Relaxed structures from a DFT study of these cases:
- a 2-atom Rh cluster on bare cubic TaN(100), distorted
- a single Rh adatom on bare cubic TaN(100), distorted
- a 3-atom Rh cluster on bare cubic TaN(100), distorted
- a 4-atom Rh cluster on bare cubic TaN(100), distorted
- a 5-atom Rh cluster on bare cubic TaN(100), distorted
- a 6-atom Rh cluster on bare cubic TaN(100), distorted

They can include metastable forms and reference structures, such as a clean host or a free molecule. Learned potentials proposed many of the starting structures, and made any amorphous part.

A slab (N48RhTa48), relaxed in PBEsol with the first 32 atoms held:
97
Lattice="12.4087 0 0 0 12.4087 0 0 0 23.4" pbc="T T F"
N 0 0 2
N 3.102 0 2
N 6.204 0 2
N 9.307 0 2
Ta 1.551 1.551 2
Ta 4.653 1.551 2
Ta 7.755 1.551 2
Ta 10.858 1.551 2
N 0 3.102 2
N 3.102 3.102 2
N 6.204 3.102 2
N 9.307 3.102 2
Ta 1.551 4.653 2
Ta 4.653 4.653 2
Ta 7.755 4.653 2
Ta 10.858 4.653 2
N 0 6.204 2
N 3.102 6.204 2
N 6.204 6.204 2
N 9.307 6.204 2
Ta 1.551 7.755 2
Ta 4.653 7.755 2
Ta 7.755 7.755 2
Ta 10.858 7.755 2
N 0 9.306 2
N 3.102 9.306 2
N 6.204 9.306 2
N 9.307 9.306 2
Ta 1.551 10.858 2
Ta 4.653 10.858 2
Ta 7.755 10.858 2
Ta 10.858 10.858 2
Ta 0.173 0 4.142
Ta 6.378 0 4.102
N 4.664 1.389 4.12
N 10.879 1.371 4.108
N 1.546 1.722 4.112
Ta 6.069 3.102 4.143
N 1.541 4.485 4.113
N 7.757 4.483 4.11
N 4.668 4.829 4.122
N 10.876 4.826 4.114
Ta 0.174 6.204 4.14
Ta 6.355 6.204 4.143
N 4.667 7.58 4.122
N 10.876 7.582 4.114
N 1.541 7.923 4.113
N 7.757 7.926 4.11
Ta 6.07 9.306 4.143
Ta 12.268 9.303 4.15
N 1.546 10.686 4.112
N 4.664 11.02 4.12
N 10.879 11.038 4.108
Ta 2.984 0 4.18
Ta 9.168 0 4.222
N 7.744 1.711 4.164
Ta 3.218 3.106 4.199
Ta 9.426 3.093 4.19
Ta 12.268 3.105 4.15
Ta 2.984 6.204 4.18
Ta 9.198 6.204 4.192
Ta 3.218 9.302 4.199
Ta 9.426 9.315 4.191
N 7.744 10.697 4.164
N 6.021 0 6.188
Ta 1.629 1.597 6.204
Ta 4.561 1.638 6.224
Ta 10.837 1.602 6.196
Ta 1.611 4.627 6.204
Ta 4.57 4.59 6.212
Ta 10.794 4.611 6.204
Ta 7.819 4.687 6.198
Ta 7.819 7.721 6.198
Ta 1.611 7.781 6.204
Ta 4.57 7.819 6.212
Ta 10.794 7.797 6.204
Ta 1.629 10.812 6.204
Ta 4.561 10.77 6.224
Ta 10.837 10.806 6.196
Ta 7.902 1.545 6.325
Ta 7.902 10.863 6.326
N 0.044 0 6.373
N 6.206 3.111 6.39
N 0.006 6.204 6.377
N 6.209 6.204 6.389
N 6.206 9.297 6.39
N 3.097 0 6.514
N 9.449 0 6.529
N -0.001 3.119 6.457
N 3.112 6.204 6.542
N -0.001 9.29 6.457
N 9.289 3.103 6.621
N 9.343 6.204 6.587
N 9.289 9.305 6.622
N 3.062 3.133 6.711
N 3.062 9.275 6.711
Rh 6.689 -0.001 8.021

A slab (N48RhTa48), relaxed in PBEsol with the first 32 atoms held:
97
Lattice="12.4087 0 0 0 12.4087 0 0 0 23.4" pbc="T T F"
N 0 0 2
N 3.102 0 2
N 6.204 0 2
N 9.307 0 2
Ta 1.551 1.551 2
Ta 4.653 1.551 2
Ta 7.755 1.551 2
Ta 10.858 1.551 2
N 0 3.102 2
N 3.102 3.102 2
N 6.204 3.102 2
N 9.307 3.102 2
Ta 1.551 4.653 2
Ta 4.653 4.653 2
Ta 7.755 4.653 2
Ta 10.858 4.653 2
N 0 6.204 2
N 3.102 6.204 2
N 6.204 6.204 2
N 9.307 6.204 2
Ta 1.551 7.755 2
Ta 4.653 7.755 2
Ta 7.755 7.755 2
Ta 10.858 7.755 2
N 0 9.306 2
N 3.102 9.306 2
N 6.204 9.306 2
N 9.307 9.306 2
Ta 1.551 10.858 2
Ta 4.653 10.858 2
Ta 7.755 10.858 2
Ta 10.858 10.858 2
Ta 9.161 0.002 4.136
N 4.648 1.377 4.111
N 1.576 1.73 4.11
N 7.769 1.716 4.119
Ta 3.273 3.102 4.135
Ta 9.491 3.102 4.095
N 1.576 4.474 4.11
N 7.769 4.487 4.119
N 4.649 4.827 4.111
Ta 2.959 6.21 4.137
Ta 9.161 6.202 4.136
N 4.646 7.587 4.115
N 10.859 7.581 4.111
N 1.568 7.928 4.12
N 7.777 7.931 4.125
Ta 3.274 9.306 4.135
Ta 9.472 9.306 4.138
N 1.568 10.684 4.12
N 7.777 10.681 4.124
N 4.646 11.026 4.115
N 10.859 11.032 4.111
Ta 2.959 12.403 4.137
Ta 0.12 0.01 4.201
N 10.845 1.39 4.166
Ta 6.089 3.102 4.19
Ta 12.272 3.102 4.236
N 10.846 4.814 4.166
Ta 0.12 6.194 4.201
Ta 6.324 6.209 4.207
Ta 6.096 9.306 4.199
Ta 12.302 9.306 4.206
Ta 6.324 12.404 4.208
Ta 1.525 1.488 6.196
Ta 4.739 1.534 6.199
Ta 7.66 1.468 6.223
N 9.138 3.102 6.177
Ta 1.525 4.716 6.196
Ta 4.739 4.67 6.199
Ta 7.661 4.736 6.223
Ta 1.476 7.71 6.206
Ta 7.663 7.71 6.213
Ta 4.718 7.757 6.203
Ta 10.921 7.788 6.197
Ta 10.921 10.825 6.197
Ta 1.476 10.903 6.206
Ta 4.718 10.856 6.203
Ta 7.663 10.903 6.213
Ta 11.009 1.559 6.326
Ta 11.009 4.646 6.326
N 3.147 3.102 6.372
N 3.105 6.222 6.428
N 9.303 6.216 6.374
N 3.108 9.306 6.381
N 9.318 9.306 6.391
N 3.104 12.391 6.428
N 9.303 12.397 6.374
N 0.15 3.102 6.532
N 6.214 3.102 6.541
N 12.386 6.208 6.627
N 0.037 9.306 6.592
N 6.22 9.306 6.589
N 12.386 12.405 6.627
N 6.156 6.235 6.679
N 6.156 12.377 6.679
Rh 9.783 3.104 8.014

A slab (N48RhTa48), relaxed in PBEsol with the first 32 atoms held:
97
Lattice="12.4087 0 0 0 12.4087 0 0 0 23.4" pbc="T T F"
N 0 0 2
N 3.102 0 2
N 6.204 0 2
N 9.307 0 2
Ta 1.551 1.551 2
Ta 4.653 1.551 2
Ta 7.755 1.551 2
Ta 10.858 1.551 2
N 0 3.102 2
N 3.102 3.102 2
N 6.204 3.102 2
N 9.307 3.102 2
Ta 1.551 4.653 2
Ta 4.653 4.653 2
Ta 7.755 4.653 2
Ta 10.858 4.653 2
N 0 6.204 2
N 3.102 6.204 2
N 6.204 6.204 2
N 9.307 6.204 2
Ta 1.551 7.755 2
Ta 4.653 7.755 2
Ta 7.755 7.755 2
Ta 10.858 7.755 2
N 0 9.306 2
N 3.102 9.306 2
N 6.204 9.306 2
N 9.307 9.306 2
Ta 1.551 10.858 2
Ta 4.653 10.858 2
Ta 7.755 10.858 2
Ta 10.858 10.858 2
Ta 9.162 -0.001 4.135
N 4.646 1.377 4.11
N 1.576 1.732 4.11
N 7.77 1.714 4.117
Ta 3.276 3.103 4.135
Ta 9.487 3.11 4.093
N 1.577 4.475 4.109
N 7.768 4.487 4.122
N 4.649 4.827 4.111
Ta 2.959 6.211 4.139
Ta 9.165 6.2 4.138
N 4.649 7.585 4.114
N 10.86 7.583 4.11
N 1.569 7.93 4.118
N 7.776 7.93 4.124
Ta 3.278 9.304 4.135
Ta 9.469 9.306 4.137
N 1.572 10.683 4.121
N 7.776 10.68 4.125
N 4.641 11.026 4.114
N 10.859 11.031 4.112
Ta 2.955 12.404 4.137
Ta 0.119 0.011 4.201
N 10.843 1.393 4.165
Ta 6.089 3.102 4.191
Ta 12.273 3.105 4.236
N 10.851 4.816 4.167
Ta 0.123 6.196 4.2
Ta 6.325 6.206 4.21
Ta 6.095 9.306 4.196
Ta 12.304 9.307 4.205
Ta 6.321 12.402 4.207
Ta 1.521 1.492 6.196
Ta 4.736 1.527 6.199
Ta 7.651 1.456 6.222
N 9.138 3.074 6.177
Ta 1.531 4.714 6.196
Ta 4.744 4.67 6.2
Ta 7.669 4.729 6.227
Ta 1.483 7.72 6.205
Ta 4.723 7.746 6.203
Ta 7.668 7.704 6.213
Ta 10.924 7.798 6.196
Ta 10.92 10.827 6.198
Ta 1.471 10.906 6.206
Ta 4.716 10.856 6.203
Ta 7.658 10.903 6.214
Ta 11.001 1.579 6.32
Ta 11.016 4.66 6.33
N 3.148 3.102 6.371
N 3.107 6.221 6.43
N 9.31 6.218 6.374
N 3.11 9.305 6.38
N 9.317 9.308 6.389
N 3.1 12.391 6.429
N 9.3 12.396 6.375
N 0.15 3.106 6.538
N 6.215 3.096 6.538
N 12.379 0.006 6.621
N 12.393 6.215 6.624
N 0.039 9.312 6.598
N 6.219 9.301 6.581
N 6.165 6.229 6.685
N 6.151 12.372 6.691
Rh 9.782 3.162 8.012

A slab (N48RhTa48, net moment 0.2 μB), relaxed in r2SCAN+rVV10 with the first 32 atoms held:
97
Lattice="12.4087 0 0 0 12.4087 0 0 0 23.4" pbc="T T F"
N 0 0 2
N 3.102 0 2
N 6.204 0 2
N 9.307 0 2
Ta 1.551 1.551 2
Ta 4.653 1.551 2
Ta 7.755 1.551 2
Ta 10.858 1.551 2
N 0 3.102 2
N 3.102 3.102 2
N 6.204 3.102 2
N 9.307 3.102 2
Ta 1.551 4.653 2
Ta 4.653 4.653 2
Ta 7.755 4.653 2
Ta 10.858 4.653 2
N 0 6.204 2
N 3.102 6.204 2
N 6.204 6.204 2
N 9.307 6.204 2
Ta 1.551 7.755 2
Ta 4.653 7.755 2
Ta 7.755 7.755 2
Ta 10.858 7.755 2
N 0 9.306 2
N 3.102 9.306 2
N 6.204 9.306 2
N 9.307 9.306 2
Ta 1.551 10.858 2
Ta 4.653 10.858 2
Ta 7.755 10.858 2
Ta 10.858 10.858 2
Ta 2.911 0.009 4.13
Ta 9.152 0.01 4.121
N 4.616 1.377 4.119
N 7.761 1.723 4.124
N 1.57 1.762 4.107
Ta 3.307 3.111 4.143
Ta 9.483 3.113 4.091
N 1.574 4.467 4.134
N 7.763 4.492 4.142
N 4.614 4.845 4.106
Ta 2.912 6.22 4.135
Ta 9.148 6.207 4.12
N 4.616 7.579 4.121
N 10.849 7.589 4.149
N 7.774 7.94 4.144
N 1.581 7.961 4.112
Ta 9.464 9.317 4.123
N 1.585 10.675 4.135
N 4.608 11.049 4.104
N 10.854 11.046 4.129
Ta 0.129 0.017 4.224
Ta 6.296 -0.001 4.231
N 10.837 1.396 4.213
Ta 6.069 3.109 4.191
N 10.844 4.829 4.182
Ta 0.131 6.205 4.218
Ta 6.297 6.21 4.231
Ta 3.319 9.313 4.152
Ta 6.075 9.313 4.194
Ta 12.303 9.315 4.247
N 7.773 10.689 4.163
Ta 12.26 3.112 4.298
Ta 7.62 1.433 6.244
Ta 1.504 1.496 6.2
Ta 4.768 1.468 6.225
N 9.129 3.081 6.189
Ta 1.513 4.696 6.216
Ta 4.778 4.723 6.217
Ta 7.62 7.648 6.242
Ta 1.455 7.733 6.207
Ta 4.753 7.682 6.227
Ta 10.948 7.836 6.228
Ta 10.946 10.776 6.216
Ta 1.451 10.88 6.222
Ta 4.753 10.917 6.216
N 3.152 3.103 6.332
Ta 7.635 4.752 6.255
N 9.298 6.221 6.348
N 3.119 9.306 6.341
Ta 7.622 10.953 6.251
Ta 10.998 1.617 6.36
Ta 11.008 4.605 6.355
N 3.085 6.219 6.425
N 9.316 9.308 6.366
N 3.081 12.391 6.424
N 9.292 12.395 6.358
N 6.203 3.096 6.537
N 12.353 0.01 6.64
N 0.178 3.101 6.64
N 12.361 6.2 6.639
N 6.225 9.302 6.559
N 0.062 9.308 6.723
N 6.168 6.22 6.905
N 6.16 12.383 6.907
Rh 9.754 3.164 8.059

A slab (N48RhTa48), relaxed in RPBE with the first 32 atoms held:
97
Lattice="12.4087 0 0 0 12.4087 0 0 0 23.4" pbc="T T F"
N 0 0 2
N 3.102 0 2
N 6.204 0 2
N 9.307 0 2
Ta 1.551 1.551 2
Ta 4.653 1.551 2
Ta 7.755 1.551 2
Ta 10.858 1.551 2
N 0 3.102 2
N 3.102 3.102 2
N 6.204 3.102 2
N 9.307 3.102 2
Ta 1.551 4.653 2
Ta 4.653 4.653 2
Ta 7.755 4.653 2
Ta 10.858 4.653 2
N 0 6.204 2
N 3.102 6.204 2
N 6.204 6.204 2
N 9.307 6.204 2
Ta 1.551 7.755 2
Ta 4.653 7.755 2
Ta 7.755 7.755 2
Ta 10.858 7.755 2
N 0 9.306 2
N 3.102 9.306 2
N 6.204 9.306 2
N 9.307 9.306 2
Ta 1.551 10.858 2
Ta 4.653 10.858 2
Ta 7.755 10.858 2
Ta 10.858 10.858 2
Ta 9.453 3.107 4.111
Ta 2.933 0.002 4.193
Ta 9.189 0.004 4.176
N 4.628 1.388 4.153
N 10.852 1.411 4.247
N 1.561 1.733 4.162
N 7.771 1.703 4.192
Ta 3.274 3.102 4.19
Ta 6.09 3.102 4.239
N 1.562 4.472 4.162
N 7.768 4.5 4.195
N 4.627 4.816 4.154
N 10.857 4.796 4.25
Ta 2.933 6.205 4.194
Ta 9.191 6.195 4.177
N 4.628 7.585 4.152
N 10.859 7.601 4.182
N 1.582 7.927 4.152
N 7.771 7.906 4.182
Ta 3.289 9.306 4.201
Ta 6.088 9.306 4.238
Ta 9.439 9.308 4.174
N 1.582 10.688 4.153
N 7.77 10.704 4.183
N 4.626 11.027 4.151
N 10.86 11.013 4.183
Ta 0.121 0.008 4.26
Ta 6.293 0.002 4.271
Ta 0.123 6.198 4.258
Ta 6.293 6.2 4.272
Ta 12.327 9.307 4.269
Ta 12.285 3.103 4.364
Ta 1.509 1.541 6.304
Ta 4.768 1.468 6.312
N 9.181 3.094 6.271
Ta 1.512 4.665 6.304
Ta 4.769 4.732 6.312
Ta 4.751 7.68 6.311
Ta 7.642 7.66 6.325
Ta 1.456 7.795 6.305
Ta 10.96 7.85 6.321
Ta 1.456 10.822 6.306
Ta 10.958 10.768 6.321
Ta 4.749 10.929 6.311
Ta 7.639 10.95 6.326
Ta 7.642 1.446 6.353
N 3.155 3.102 6.448
Ta 7.648 4.751 6.357
Ta 10.971 1.627 6.455
Ta 10.973 4.59 6.46
N 3.078 6.218 6.516
N 9.315 6.223 6.452
N 3.127 9.306 6.46
N 9.301 9.307 6.46
N 3.077 12.394 6.516
N 9.311 12.392 6.454
N 6.2 3.1 6.632
N 12.377 0.008 6.714
N 12.38 6.2 6.714
N 6.216 9.304 6.653
N 0.137 3.104 6.803
N 6.177 6.224 7.024
N 0.035 9.309 6.958
N 6.174 12.384 7.028
Rh 9.626 3.134 8.221

A slab (N48Rh2Ta48), relaxed in PBEsol with the first 32 atoms held:
98
Lattice="12.4087 0 0 0 12.4087 0 0 0 23.4" pbc="T T F"
N 0 0 2
N 3.102 0 2
N 6.204 0 2
N 9.307 0 2
Ta 1.551 1.551 2
Ta 4.653 1.551 2
Ta 7.755 1.551 2
Ta 10.858 1.551 2
N 0 3.102 2
N 3.102 3.102 2
N 6.204 3.102 2
N 9.307 3.102 2
Ta 1.551 4.653 2
Ta 4.653 4.653 2
Ta 7.755 4.653 2
Ta 10.858 4.653 2
N 0 6.204 2
N 3.102 6.204 2
N 6.204 6.204 2
N 9.307 6.204 2
Ta 1.551 7.755 2
Ta 4.653 7.755 2
Ta 7.755 7.755 2
Ta 10.858 7.755 2
N 0 9.306 2
N 3.102 9.306 2
N 6.204 9.306 2
N 9.307 9.306 2
Ta 1.551 10.858 2
Ta 4.653 10.858 2
Ta 7.755 10.858 2
Ta 10.858 10.858 2
Ta 6.367 0 4.115
Ta 9.145 -0.001 4.058
N 4.643 1.384 4.12
N 10.858 1.381 4.139
N 1.539 1.72 4.112
N 1.541 4.489 4.112
N 7.745 4.481 4.107
N 4.677 4.819 4.109
N 10.862 4.822 4.114
Ta 0.159 6.204 4.131
Ta 6.358 6.204 4.14
N 4.677 7.589 4.109
N 10.862 7.586 4.113
N 1.541 7.919 4.112
N 7.745 7.927 4.107
N 1.538 10.688 4.112
N 4.643 11.024 4.12
N 10.858 11.027 4.139
Ta 0.15 0 4.159
Ta 2.971 0 4.176
Ta 3.218 3.105 4.192
Ta 6.074 3.084 4.158
Ta 9.424 3.082 4.209
Ta 12.264 3.104 4.161
Ta 2.981 6.204 4.17
Ta 9.185 6.204 4.19
Ta 3.218 9.303 4.191
Ta 6.074 9.325 4.158
Ta 9.424 9.326 4.209
Ta 12.264 9.304 4.161
N 7.752 1.687 4.25
N 7.752 10.721 4.25
N 6.028 0 6.176
N 9.339 0 6.179
Ta 1.608 1.594 6.203
Ta 4.561 1.613 6.235
Ta 1.61 4.633 6.201
Ta 4.591 4.592 6.203
Ta 10.81 4.596 6.208
Ta 7.815 4.689 6.201
Ta 7.816 7.719 6.201
Ta 1.61 7.776 6.201
Ta 4.591 7.817 6.203
Ta 10.811 7.812 6.208
Ta 1.608 10.815 6.202
Ta 4.561 10.795 6.235
Ta 10.853 1.613 6.262
Ta 10.853 10.795 6.262
N 0.031 0 6.382
Ta 7.841 1.673 6.432
N 6.208 3.115 6.44
N 0.008 6.204 6.382
N 6.207 6.204 6.405
N 6.208 9.293 6.439
Ta 7.842 10.734 6.432
N 3.08 0 6.509
N 0.013 3.125 6.492
N 3.12 6.204 6.525
N 0.014 9.283 6.492
N 9.304 3.146 6.627
N 9.351 6.204 6.557
N 9.304 9.261 6.627
N 3.065 3.132 6.684
N 3.065 9.277 6.684
Rh 6.609 -0.001 8.034
Rh 9.266 0 8.109

A slab (N48Rh2Ta48), relaxed in PBEsol with the first 32 atoms held:
98
Lattice="12.4087 0 0 0 12.4087 0 0 0 23.4" pbc="T T F"
N 0 0 2
N 3.102 0 2
N 6.204 0 2
N 9.307 0 2
Ta 1.551 1.551 2
Ta 4.653 1.551 2
Ta 7.755 1.551 2
Ta 10.858 1.551 2
N 0 3.102 2
N 3.102 3.102 2
N 6.204 3.102 2
N 9.307 3.102 2
Ta 1.551 4.653 2
Ta 4.653 4.653 2
Ta 7.755 4.653 2
Ta 10.858 4.653 2
N 0 6.204 2
N 3.102 6.204 2
N 6.204 6.204 2
N 9.307 6.204 2
Ta 1.551 7.755 2
Ta 4.653 7.755 2
Ta 7.755 7.755 2
Ta 10.858 7.755 2
N 0 9.306 2
N 3.102 9.306 2
N 6.204 9.306 2
N 9.307 9.306 2
Ta 1.551 10.858 2
Ta 4.653 10.858 2
Ta 7.755 10.858 2
Ta 10.858 10.858 2
Ta 2.946 0.036 4.109
N 10.846 1.372 4.103
N 7.772 1.731 4.102
Ta 3.274 3.086 4.082
Ta 9.472 3.111 4.131
N 1.558 4.49 4.123
N 7.775 4.476 4.102
N 10.858 4.829 4.111
Ta 2.95 6.208 4.139
Ta 9.152 6.204 4.138
N 4.655 7.577 4.117
N 10.844 7.589 4.119
N 1.558 7.935 4.119
N 7.777 7.921 4.12
Ta 3.262 9.301 4.132
Ta 9.471 9.308 4.133
N 1.586 10.7 4.142
N 7.766 10.686 4.111
N 4.654 11.019 4.114
N 10.847 11.036 4.108
Ta 9.152 12.406 4.135
Ta 0.139 0.003 4.227
Ta 6.321 0.013 4.204
N 4.655 1.398 4.215
N 1.553 1.717 4.184
Ta 6.067 3.111 4.213
Ta 12.294 3.102 4.19
N 4.626 4.811 4.165
Ta 0.12 6.211 4.208
Ta 6.316 6.192 4.197
Ta 6.098 9.297 4.207
Ta 12.303 9.319 4.199
Ta 7.715 1.51 6.19
Ta 10.884 1.57 6.191
N 2.982 3.119 6.164
Ta 7.726 4.672 6.188
Ta 10.939 4.663 6.198
Ta 1.498 4.755 6.235
Ta 1.484 7.736 6.205
Ta 7.697 7.718 6.203
Ta 4.734 7.784 6.205
Ta 10.933 7.78 6.203
Ta 4.749 10.746 6.219
Ta 10.899 10.837 6.193
Ta 7.693 10.856 6.196
N 3.189 12.256 6.188
Ta 1.373 1.571 6.348
Ta 4.784 4.624 6.323
Ta 1.446 10.927 6.273
Ta 4.78 1.582 6.383
N 9.331 3.119 6.399
N 3.11 6.235 6.372
N 9.312 6.208 6.411
N 3.114 9.283 6.384
N 9.313 9.293 6.407
N 9.287 12.395 6.415
N 6.316 3.095 6.561
N 12.401 3.125 6.557
N 6.194 6.19 6.606
N 12.369 6.242 6.648
N 0.016 9.32 6.596
N 6.276 9.263 6.647
N 6.192 12.393 6.554
N 12.301 12.397 6.591
Rh 2.966 0.464 8.023
Rh 3.368 3.144 8.055

A slab (N48Rh2Ta48), relaxed in PBEsol with the first 32 atoms held:
98
Lattice="12.4087 0 0 0 12.4087 0 0 0 23.4" pbc="T T F"
N 0 0 2
N 3.102 0 2
N 6.204 0 2
N 9.307 0 2
Ta 1.551 1.551 2
Ta 4.653 1.551 2
Ta 7.755 1.551 2
Ta 10.858 1.551 2
N 0 3.102 2
N 3.102 3.102 2
N 6.204 3.102 2
N 9.307 3.102 2
Ta 1.551 4.653 2
Ta 4.653 4.653 2
Ta 7.755 4.653 2
Ta 10.858 4.653 2
N 0 6.204 2
N 3.102 6.204 2
N 6.204 6.204 2
N 9.307 6.204 2
Ta 1.551 7.755 2
Ta 4.653 7.755 2
Ta 7.755 7.755 2
Ta 10.858 7.755 2
N 0 9.306 2
N 3.102 9.306 2
N 6.204 9.306 2
N 9.307 9.306 2
Ta 1.551 10.858 2
Ta 4.653 10.858 2
Ta 7.755 10.858 2
Ta 10.858 10.858 2
Ta 0.155 0.033 4.102
Ta 6.355 -0.001 4.145
N 4.661 1.37 4.104
N 7.74 1.733 4.098
Ta 6.03 3.106 4.133
Ta 12.235 3.09 4.085
N 1.545 4.489 4.123
N 7.727 4.474 4.099
N 4.655 4.827 4.108
Ta 0.147 6.206 4.142
Ta 6.357 6.207 4.147
N 4.664 7.588 4.114
N 10.852 7.579 4.115
N 1.547 7.934 4.119
N 7.735 7.925 4.119
Ta 6.033 9.307 4.134
Ta 12.251 9.299 4.134
N 1.518 10.698 4.143
N 7.741 10.684 4.111
N 4.665 11.036 4.111
N 10.861 11.02 4.114
Ta 2.965 0.002 4.233
Ta 9.188 0.012 4.205
N 10.854 1.399 4.216
N 1.551 1.715 4.177
Ta 3.22 3.101 4.183
Ta 9.445 3.115 4.202
N 10.882 4.814 4.161
Ta 2.981 6.208 4.207
Ta 9.191 6.192 4.194
Ta 3.216 9.319 4.191
Ta 9.414 9.3 4.207
Ta 4.629 1.533 6.193
Ta 7.78 1.506 6.188
N 0.131 3.109 6.164
Ta 4.569 4.681 6.196
Ta 7.778 4.682 6.186
Ta 1.607 4.755 6.237
Ta 1.62 7.713 6.206
Ta 4.583 7.747 6.199
Ta 7.808 7.717 6.203
Ta 10.777 7.788 6.202
Ta 10.767 10.759 6.216
Ta 4.614 10.86 6.195
Ta 7.813 10.869 6.197
N 12.343 12.266 6.192
Ta 1.723 1.538 6.338
Ta 10.725 4.643 6.321
Ta 1.659 10.932 6.273
Ta 10.723 1.587 6.383
N 6.172 3.116 6.389
N 6.2 6.207 6.434
N 12.395 6.235 6.377
N 6.194 9.293 6.398
N 12.401 9.285 6.377
N 6.224 12.391 6.447
N 3.111 3.111 6.524
N 9.187 3.097 6.535
N 9.314 6.197 6.609
N 3.094 9.311 6.562
N 9.233 9.271 6.63
N 3.204 12.389 6.632
N 9.317 12.399 6.554
N 3.136 6.235 6.677
Rh 0.092 0.487 8.032
Rh 12.108 3.173 8.046

A slab (N48Rh2Ta48), relaxed in r2SCAN+rVV10 with the first 32 atoms held:
98
Lattice="12.4087 0 0 0 12.4087 0 0 0 23.4" pbc="T T F"
N 0 0 2
N 3.102 0 2
N 6.204 0 2
N 9.307 0 2
Ta 1.551 1.551 2
Ta 4.653 1.551 2
Ta 7.755 1.551 2
Ta 10.858 1.551 2
N 0 3.102 2
N 3.102 3.102 2
N 6.204 3.102 2
N 9.307 3.102 2
Ta 1.551 4.653 2
Ta 4.653 4.653 2
Ta 7.755 4.653 2
Ta 10.858 4.653 2
N 0 6.204 2
N 3.102 6.204 2
N 6.204 6.204 2
N 9.307 6.204 2
Ta 1.551 7.755 2
Ta 4.653 7.755 2
Ta 7.755 7.755 2
Ta 10.858 7.755 2
N 0 9.306 2
N 3.102 9.306 2
N 6.204 9.306 2
N 9.307 9.306 2
Ta 1.551 10.858 2
Ta 4.653 10.858 2
Ta 7.755 10.858 2
Ta 10.858 10.858 2
Ta 2.929 0.048 4.097
Ta 9.132 0.006 4.12
N 10.831 1.376 4.131
N 7.784 1.756 4.104
Ta 3.288 3.086 4.097
Ta 9.492 3.131 4.125
N 1.553 4.491 4.126
N 7.761 4.473 4.125
N 10.851 4.86 4.11
Ta 2.93 6.212 4.122
Ta 9.123 6.209 4.129
N 10.827 7.587 4.144
N 1.568 7.956 4.134
N 7.8 7.951 4.123
Ta 3.281 9.314 4.127
Ta 9.508 9.324 4.122
N 7.783 10.679 4.142
N 4.655 11.039 4.108
N 10.85 11.065 4.11
Ta 6.332 0.018 4.226
N 4.654 1.392 4.229
N 1.546 1.733 4.176
Ta 12.278 3.11 4.209
N 4.623 4.823 4.173
Ta 0.113 6.224 4.244
Ta 6.317 6.202 4.217
N 4.644 7.58 4.151
Ta 6.103 9.303 4.241
Ta 12.305 9.331 4.224
N 1.597 10.711 4.208
Ta 0.145 0.011 4.289
Ta 6.054 3.111 4.277
Ta 7.688 1.469 6.197
Ta 10.897 1.584 6.213
N 2.936 3.128 6.181
Ta 7.735 4.671 6.208
Ta 10.958 4.676 6.204
Ta 1.47 4.78 6.238
Ta 1.463 7.72 6.224
Ta 7.675 7.688 6.209
Ta 4.754 7.769 6.231
Ta 10.956 7.786 6.223
Ta 4.762 10.717 6.218
Ta 7.674 10.849 6.222
Ta 10.907 10.825 6.198
N 3.244 12.297 6.185
Ta 4.795 1.545 6.387
Ta 1.36 1.562 6.355
N 9.337 3.123 6.378
Ta 4.81 4.569 6.36
N 3.101 6.229 6.357
N 9.317 6.218 6.407
N 3.131 9.277 6.37
N 9.315 9.293 6.386
Ta 1.423 10.989 6.35
N 9.28 12.387 6.395
N 0.003 3.136 6.607
N 6.371 3.084 6.626
N 0.055 9.349 6.637
N 6.179 12.368 6.632
N 6.177 6.158 6.659
N 12.353 6.253 6.749
N 6.291 9.247 6.715
N 12.246 12.403 6.677
Rh 2.832 0.37 8.048
Rh 3.485 3.101 8.061

A slab (N48Rh2Ta48, net moment 0.4 μB), relaxed in RPBE with the first 32 atoms held:
98
Lattice="12.4087 0 0 0 12.4087 0 0 0 23.4" pbc="T T F"
N 0 0 2
N 3.102 0 2
N 6.204 0 2
N 9.307 0 2
Ta 1.551 1.551 2
Ta 4.653 1.551 2
Ta 7.755 1.551 2
Ta 10.858 1.551 2
N 0 3.102 2
N 3.102 3.102 2
N 6.204 3.102 2
N 9.307 3.102 2
Ta 1.551 4.653 2
Ta 4.653 4.653 2
Ta 7.755 4.653 2
Ta 10.858 4.653 2
N 0 6.204 2
N 3.102 6.204 2
N 6.204 6.204 2
N 9.307 6.204 2
Ta 1.551 7.755 2
Ta 4.653 7.755 2
Ta 7.755 7.755 2
Ta 10.858 7.755 2
N 0 9.306 2
N 3.102 9.306 2
N 6.204 9.306 2
N 9.307 9.306 2
Ta 1.551 10.858 2
Ta 4.653 10.858 2
Ta 7.755 10.858 2
Ta 10.858 10.858 2
Ta 0.247 3.091 4.138
Ta 3.097 3.092 4.108
Ta 5.949 3.089 4.133
N 7.765 7.587 4.128
N 10.847 7.575 4.13
N 1.625 7.736 4.136
N 1.599 10.861 4.132
N 4.606 10.926 4.142
N 7.715 11.027 4.143
Ta 9.311 0.123 4.207
Ta 0.211 0.194 4.183
Ta 5.984 0.206 4.188
N 7.621 1.638 4.187
N 10.994 1.638 4.181
N 7.58 4.554 4.229
N 11.028 4.561 4.208
Ta 0.205 6.022 4.201
Ta 3.085 5.994 4.236
Ta 5.998 6.017 4.203
Ta 9.304 6.012 4.188
N 4.573 7.666 4.152
Ta 6.227 9.295 4.219
Ta 9.309 9.321 4.197
Ta 12.342 9.299 4.229
N 10.898 11.036 4.15
Ta 3.088 0.196 4.304
Ta 9.297 3.128 4.271
Ta 3.159 9.296 4.333
N 1.644 1.683 4.979
N 4.543 1.681 4.98
N 1.649 4.515 4.957
N 4.544 4.521 4.953
Ta 7.871 1.634 6.339
Ta 10.736 1.638 6.338
Ta 1.431 7.901 6.33
Ta 7.649 7.896 6.297
Ta 10.953 7.89 6.303
Ta 1.453 10.716 6.342
Ta 7.644 10.73 6.294
Ta 10.953 10.733 6.303
Ta 7.851 4.529 6.376
Ta 10.751 4.528 6.366
N 9.3 6.18 6.448
Ta 4.768 7.905 6.357
Ta 4.738 10.727 6.367
N 3.087 12.127 6.39
N 6.225 0.049 6.52
N 12.382 0.039 6.53
N 6.225 6.198 6.525
N 12.38 6.199 6.528
N 9.3 12.382 6.499
N 3.095 6.331 6.645
N 9.303 9.309 6.562
N 3.098 9.28 6.65
N 3.099 3.092 6.815
Ta 1.642 4.693 6.943
Ta 4.549 4.703 6.939
Ta 1.437 1.655 6.981
Ta 4.762 1.676 6.986
N 6.255 3.134 6.97
N 12.355 3.125 6.959
N 9.306 3.099 7.119
N 6.251 9.28 7.132
N 12.346 9.275 7.119
Rh 3.119 0.248 8.414
Rh 3.094 3.068 8.781
